Relaxed structures from a DFT study of the aqueous cleavage of the Ge-H bond of Ge(OH)3-H by HF2⁻; 3 further explicit waters

They can include metastable forms and fragments. Learned potentials proposed many of the starting structures.

The reactants' complex (2 F, 1 Ge, 11 H and 6 O atoms, charge -1, singlet), relaxed in B3LYP-D4 in a continuum of water:
20
pbc="F F F"
O -0.503 1.559 1.922
Ge -0.844 -0.165 2.245
O -1.944 -0.822 0.993
O 0.676 -1.11 2.269
H -1.515 -0.263 3.607
F 2.885 0.534 -0.643
F 1.821 -1.45 -0.128
O -1.051 1.025 -2.304
O -0.53 -1.465 -1.284
O 0.667 2.162 -0.448
H -0.063 1.736 1.046
H -1.472 -1.076 0.162
H 1.096 -1.22 1.38
H 2.417 -0.381 -0.412
H -1.966 1.227 -2.054
H -0.911 0.092 -2.011
H 0.39 -1.525 -0.914
H -0.696 -2.301 -1.744
H 1.489 1.637 -0.545
H 0.057 1.803 -1.136

The products' complex (2 F, 1 Ge, 11 H and 6 O atoms, charge -1, singlet), relaxed in B3LYP-D4 in a continuum of water:
20
pbc="F F F"
O -2.262 -1.868 1.591
Ge -1.396 -0.62 0.633
O -0.265 0.527 1.446
O -1.588 -0.554 -1.16
H -0.773 2.814 -0.699
F 0.045 -1.784 0.381
F -2.825 0.534 0.875
O 2.046 1.13 -0.009
O 0.627 0.691 -2.414
O 2.71 -1.6 -0.04
H -1.72 -2.671 1.646
H -0.747 1.325 1.715
H -2.358 -0.005 -1.379
H -0.155 0.241 -2.028
H 1.24 0.999 0.54
H 2.462 0.24 -0.002
H 1.175 0.907 -1.627
H 3.165 -1.953 0.74
H -1.135 3.385 -0.35
H 1.754 -1.739 0.14

An intermediate (2 F, 1 Ge, 11 H and 6 O atoms, charge -1, singlet), relaxed in B3LYP-D4 in a continuum of water:
20
pbc="F F F"
O -0.582 -0.569 1.59
Ge 0.919 0.447 1.384
O 2.013 -0.05 0.011
O -0.003 1.663 0.234
H 1.303 1.564 2.355
F 1.847 -0.838 2.484
F -1.006 3.597 1.179
O 0.984 -1.489 -2.085
O -1.819 0.793 -1.697
O -1.442 -1.749 -0.772
H -0.378 -1.293 2.205
H 2.68 -0.662 0.363
H -0.612 1.295 -0.449
H -0.563 2.728 0.766
H 1.384 -0.958 -1.351
H 1.561 -2.262 -2.178
H -1.831 -0.158 -1.42
H -2.692 1.138 -1.455
H -0.592 -1.808 -1.268
H -1.171 -1.388 0.105

An intermediate (2 F, 1 Ge, 11 H and 6 O atoms, charge -1, singlet), relaxed in B3LYP-D4 in a continuum of water:
20
pbc="F F F"
O -0.756 -1.79 0.226
Ge -2.01 -0.615 -0.249
O -0.871 0.087 -1.903
O -1.777 1.075 0.358
H -3.059 -0.959 -1.298
F -3.087 -1.072 1.197
F 1.476 0.848 -1.717
O 1.898 -1.349 -0.333
O 2.107 0.061 2.111
O 0.856 1.965 0.597
H 0.163 -1.596 -0.091
H -0.888 -0.557 -2.628
H -2.244 1.176 1.203
H 0.108 0.407 -1.823
H 1.838 -0.543 -0.907
H 2.073 -0.98 0.561
H 1.625 0.792 1.642
H 1.468 -0.292 2.747
H -0.093 1.707 0.589
H 1.175 1.634 -0.282
